Relaxed point defects in YHf3N4 (P63/mmc)

Each is one defect in a periodic cell, named by the atoms that it adds and removes. Nearby atoms may have rearranged, and its site needn't be the most stable one. Unless it was free, the lattice is the bulk crystal's, which may come from another functional.

Mo in place of one Y atom (Hf42MoN56Y13), relaxed in r2SCAN:
112
Lattice="6.4849 5.6161 0 1.6212 -8.4242 0 -14.5911 -8.4242 -21.4892" pbc="T T T"
Hf -11.336 -14.04 -21.47
Hf -12.975 -11.225 -21.48
Hf -9.727 -11.241 -21.479
Hf -6.493 -11.24 -21.468
Hf -11.336 -8.421 -21.48
Hf -8.11 -8.413 -21.469
Hf -9.726 -5.613 -21.472
N -11.357 -12.168 -20.175
N -8.113 -12.162 -20.165
N -12.965 -9.351 -20.177
N -9.722 -9.365 -20.175
N -6.481 -9.359 -20.169
N -11.349 -6.564 -20.167
N -8.094 -6.547 -20.166
Hf -9.709 -13.099 -18.873
Hf -11.345 -10.295 -18.864
Hf -8.097 -10.291 -18.856
Hf -9.735 -7.476 -18.874
Hf -6.481 -7.499 -18.851
Hf -8.107 -4.695 -18.873
Hf -4.87 -10.292 -18.849
N -9.724 -11.235 -17.669
N -6.48 -11.191 -17.657
N -11.342 -8.423 -17.67
N -8.067 -8.443 -17.655
N -4.893 -8.445 -17.657
N -9.723 -5.616 -17.665
N -6.483 -5.614 -17.67
Y -8.082 -12.125 -16.117
Y -9.669 -9.37 -16.117
Mo -6.482 -9.357 -16.116
Y -3.284 -9.362 -16.116
Y -8.074 -6.59 -16.117
Y -4.894 -6.593 -16.117
Y -6.499 -3.692 -16.116
N -6.479 -11.192 -14.577
N -8.066 -8.443 -14.576
N -4.892 -8.444 -14.575
N -9.721 -5.616 -14.568
N -6.48 -5.613 -14.563
N -3.239 -5.617 -14.563
N -4.856 -2.806 -14.562
Hf -8.091 -10.291 -13.382
Hf -4.868 -10.29 -13.381
Hf -6.48 -7.496 -13.381
Hf -3.224 -7.481 -13.364
Hf -8.105 -4.692 -13.358
Hf -4.859 -4.677 -13.368
Hf -3.248 -1.861 -13.358
N -6.482 -9.357 -12.064
N -3.24 -9.367 -12.066
N -4.868 -6.552 -12.056
N -1.63 -6.545 -12.065
N -3.234 -3.75 -12.056
N -6.477 -3.734 -12.059
N -1.608 -0.929 -12.066
Hf -4.85 -8.427 -10.763
Hf -1.617 -8.423 -10.76
Hf -6.488 -5.605 -10.753
Hf -3.243 -5.622 -10.752
Hf -0.004 -5.622 -10.765
Hf -4.853 -2.807 -10.751
Hf -1.623 -2.796 -10.766
N -4.869 -10.294 -9.458
N -3.242 -7.486 -9.45
N -4.861 -4.681 -9.456
N -1.617 -4.673 -9.458
N 0.007 -1.875 -9.459
N 0.002 -7.488 -9.45
N -3.241 -1.871 -9.449
Hf -3.24 -9.357 -8.133
Hf -1.619 -6.554 -8.132
Hf -4.866 -6.548 -8.13
Hf 1.623 -6.549 -8.132
Hf -3.243 -3.746 -8.13
Hf 0.001 -3.744 -8.121
Hf -1.623 -0.935 -8.132
N -1.62 -8.422 -6.944
N -3.242 -5.615 -6.945
N -0.001 -5.613 -6.948
N 3.243 -5.614 -6.945
N -1.621 -2.805 -6.948
N 1.621 -2.807 -6.948
N -0.003 0.002 -6.945
Y -0.001 -7.485 -5.373
Y -1.621 -4.677 -5.369
Y 1.622 -4.679 -5.371
Y -3.245 -1.871 -5.371
Y 0.001 -1.87 -5.368
Y 3.241 -1.871 -5.376
Y 1.621 0.936 -5.37
N -0.001 -5.614 -3.795
N 3.242 -5.615 -3.795
N -1.621 -2.806 -3.798
N 1.618 -2.807 -3.797
N 4.865 -2.808 -3.798
N -0.003 0.002 -3.796
N 3.244 0.002 -3.797
Hf 1.622 -6.55 -2.622
Hf -0.002 -3.744 -2.608
Hf 3.242 -3.74 -2.612
Hf -1.62 -0.938 -2.606
Hf 1.624 -0.933 -2.615
Hf 4.864 -0.938 -2.613
Hf 3.246 1.877 -2.61
N 1.628 -4.685 -1.283
N 4.863 -4.679 -1.295
N 0.005 -1.869 -1.294
N 3.243 -1.871 -1.285
N 6.489 -1.863 -1.285
N 1.616 0.934 -1.282
N 4.864 0.937 -1.294

Mo in place of one Hf atom (Hf41MoN56Y14), relaxed in r2SCAN:
112
Lattice="6.4849 5.6161 0 1.6212 -8.4242 0 -14.5911 -8.4242 -21.4892" pbc="T T T"
Hf -11.358 -14.083 -21.486
Hf -13.004 -11.205 -21.486
Hf -9.688 -11.22 -21.487
N -11.349 -12.167 -20.214
N -8.159 -12.203 -20.174
N -12.911 -9.387 -20.177
N -9.735 -9.36 -20.209
N -6.489 -9.299 -20.174
N -8.102 -6.562 -20.21
N -11.345 -6.546 -20.209
Hf -8.081 -10.312 -18.92
Hf -4.887 -10.31 -18.917
Hf -9.727 -7.488 -18.889
Hf -8.106 -4.652 -18.92
Hf -9.746 -13.125 -18.845
Hf -11.324 -10.305 -18.842
Hf -6.491 -7.462 -18.846
N -9.711 -11.232 -17.696
N -6.483 -11.232 -17.701
N -11.354 -8.424 -17.698
N -8.101 -8.433 -17.697
N -4.867 -8.437 -17.694
N -9.719 -5.611 -17.696
N -6.49 -5.606 -17.695
Y -8.104 -12.171 -16.133
Y -9.721 -9.358 -16.12
Y -6.484 -9.36 -16.133
Y -3.239 -9.365 -16.121
Y -8.107 -6.552 -16.121
Y -4.86 -6.554 -16.115
Y -6.48 -3.745 -16.132
N -6.482 -11.233 -14.552
N -8.104 -8.426 -14.555
N -9.723 -5.616 -14.553
N -6.486 -5.616 -14.551
N -4.863 -2.808 -14.554
N -4.86 -8.428 -14.55
N -3.239 -5.615 -14.55
Hf -8.102 -10.296 -13.369
Hf -4.864 -10.296 -13.367
Hf -6.485 -7.489 -13.37
Hf -3.237 -7.488 -13.37
Hf -8.104 -4.679 -13.366
Hf -4.862 -4.679 -13.371
Hf -3.241 -1.873 -13.367
N -6.484 -9.361 -12.04
N -3.242 -9.359 -12.041
N -4.862 -6.553 -12.043
N -1.621 -6.553 -12.041
N -6.484 -3.745 -12.042
N -3.243 -3.743 -12.04
N -1.62 -0.936 -12.041
Hf -4.863 -8.423 -10.745
Hf -1.618 -8.425 -10.745
Hf -6.484 -5.615 -10.746
Hf -3.242 -5.616 -10.745
Hf -0.001 -5.617 -10.743
Hf -4.867 -2.807 -10.744
Hf -1.622 -2.809 -10.744
N -4.865 -10.296 -9.448
N -3.242 -7.489 -9.449
N -0.001 -7.488 -9.447
N -4.864 -4.679 -9.449
N -1.623 -4.68 -9.447
N -3.243 -1.873 -9.448
N 0 -1.871 -9.449
Hf -3.244 -9.36 -8.123
Hf -1.623 -6.554 -8.118
Hf 1.619 -6.554 -8.123
Hf -3.248 -3.744 -8.119
Hf 0 -3.744 -8.12
Hf -1.621 -0.936 -8.123
Hf 1.617 -0.936 -8.121
N -1.622 -8.424 -6.936
N -3.246 -5.617 -6.939
N 0.001 -5.617 -6.938
N 3.238 -5.616 -6.936
N -1.625 -2.804 -6.94
N 1.619 -2.806 -6.935
N -0.003 0.001 -6.937
Y -0.005 -7.487 -5.357
Y -1.625 -4.678 -5.374
Y 1.622 -4.68 -5.369
Y -3.246 -1.867 -5.368
Y -0.001 -1.872 -5.357
Y 3.236 -1.874 -5.369
Y 1.619 0.938 -5.356
N 0.005 -5.626 -3.795
N 3.234 -5.622 -3.793
N -1.618 -2.795 -3.795
N 1.616 -2.799 -3.793
N 4.87 -2.809 -3.792
N -0.002 0 -3.789
N 3.226 0 -3.793
Hf 1.621 -6.58 -2.569
Hf 0.006 -3.77 -2.643
Hf 3.242 -3.744 -2.6
Hf -1.598 -0.922 -2.572
Hf 1.596 -0.92 -2.569
Hf 4.839 -0.927 -2.647
Hf 3.261 1.893 -2.644
N 1.618 -4.671 -1.279
N 4.86 -4.687 -1.28
N 0.004 -1.933 -1.316
N 3.251 -1.872 -1.28
N 6.426 -1.845 -1.312
N 4.864 0.935 -1.275
N 1.674 0.971 -1.315
Mo 0 0 0
Hf 3.203 -0.012 -0.003
Hf 6.519 -0.027 -0.004
Hf 4.873 2.851 -0.003

Mo in place of one N atom (Hf42MoN55Y14), relaxed in r2SCAN:
112
Lattice="6.4849 5.6161 0 1.6212 -8.4242 0 -14.5911 -8.4242 -21.4892" pbc="T T T"
Hf -6.483 -11.229 -21.472
N -11.348 -12.166 -20.247
N -8.109 -12.166 -20.223
N -12.963 -9.365 -20.224
N -9.708 -9.371 -20.23
N -6.481 -9.352 -20.223
N -11.363 -6.561 -20.231
N -8.103 -6.531 -20.232
Hf -9.742 -13.114 -18.947
Hf -11.328 -10.304 -18.947
Hf -8.083 -10.301 -18.867
Hf -4.875 -10.31 -18.869
Hf -9.724 -7.485 -18.924
Hf -6.482 -7.468 -18.949
Hf -8.109 -4.66 -18.867
N -9.796 -11.246 -17.734
N -11.248 -8.456 -17.73
N -4.835 -8.351 -17.735
N -8.126 -8.323 -17.728
N -9.799 -5.685 -17.726
N -6.432 -5.671 -17.735
Mo -6.477 -11.227 -16.757
Y -8.434 -12.365 -16.126
Y -9.618 -9.382 -16.134
Y -3.317 -9.44 -16.135
Y -6.49 -8.966 -16.128
Y -4.859 -6.553 -16.095
Y -8.139 -6.446 -16.133
Y -6.142 -3.937 -16.125
N -6.482 -11.234 -14.5
N -8.124 -8.395 -14.523
N -4.851 -8.42 -14.509
N -9.738 -5.648 -14.524
N -6.482 -5.627 -14.508
N -3.249 -5.607 -14.512
N -4.826 -2.803 -14.524
Hf -4.868 -10.302 -13.357
Hf -8.106 -4.672 -13.354
Hf -1.611 -4.683 -13.354
Hf -6.486 -7.47 -13.311
Hf -3.252 -7.499 -13.315
Hf -4.844 -4.684 -13.312
Hf -3.24 -1.87 -13.334
N -6.48 -9.369 -12.025
N -3.249 -9.365 -12.023
N -4.86 -6.552 -12.013
N -1.611 -6.544 -12.025
N -6.492 -3.737 -12.025
N -3.233 -3.746 -12.023
N -1.621 -0.929 -12.023
Hf -4.864 -8.421 -10.735
Hf -1.617 -8.426 -10.737
Hf -6.48 -5.613 -10.738
Hf -3.243 -5.617 -10.738
Hf 0.002 -5.616 -10.738
Hf -4.858 -2.804 -10.736
Hf -1.624 -2.808 -10.738
N -4.864 -10.294 -9.444
N -3.237 -7.488 -9.44
N 0.002 -7.487 -9.442
N -4.864 -4.678 -9.439
N -1.619 -4.679 -9.441
N -3.241 -1.87 -9.44
N 0.001 -1.875 -9.441
Hf -3.242 -9.361 -8.122
Hf -1.621 -6.551 -8.117
Hf 1.621 -6.552 -8.118
Hf -4.863 -6.55 -8.119
Hf -3.241 -3.742 -8.122
Hf 0.005 -3.743 -8.116
Hf -1.621 -0.935 -8.122
N -1.621 -8.422 -6.944
N -3.241 -5.614 -6.942
N 0 -5.614 -6.944
N 3.245 -5.615 -6.943
N -1.62 -2.806 -6.943
N 1.622 -2.806 -6.942
N 0.001 -0.001 -6.941
Y 0.003 -7.485 -5.382
Y -1.621 -4.68 -5.383
Y 1.624 -4.677 -5.384
Y -3.242 -1.871 -5.384
Y 0 -1.871 -5.382
Y 3.248 -1.872 -5.385
Y 1.621 0.939 -5.383
N 0.002 -5.616 -3.818
N 3.244 -5.615 -3.819
N -1.618 -2.804 -3.82
N 1.621 -2.805 -3.819
N 4.866 -2.806 -3.819
N 0.002 0.001 -3.817
N 3.24 0.001 -3.818
Hf 1.626 -6.551 -2.637
Hf -0.001 -3.746 -2.638
Hf 3.244 -3.742 -2.643
Hf -1.62 -0.932 -2.636
Hf 1.623 -0.936 -2.637
Hf 4.865 -0.931 -2.637
Hf 3.25 1.873 -2.637
N 1.623 -4.679 -1.324
N 4.867 -4.679 -1.325
N 0.005 -1.863 -1.32
N 3.245 -1.87 -1.323
N 6.495 -1.877 -1.321
N 1.614 0.934 -1.321
N 4.867 0.939 -1.328
Hf 3.245 -5.619 -0.031
Hf 1.621 -2.806 -0.029
Hf 4.869 -2.807 -0.032
Hf 3.238 0.017 -0.034
Hf 6.478 -0.012 -0.034
Hf 4.88 2.808 -0.032
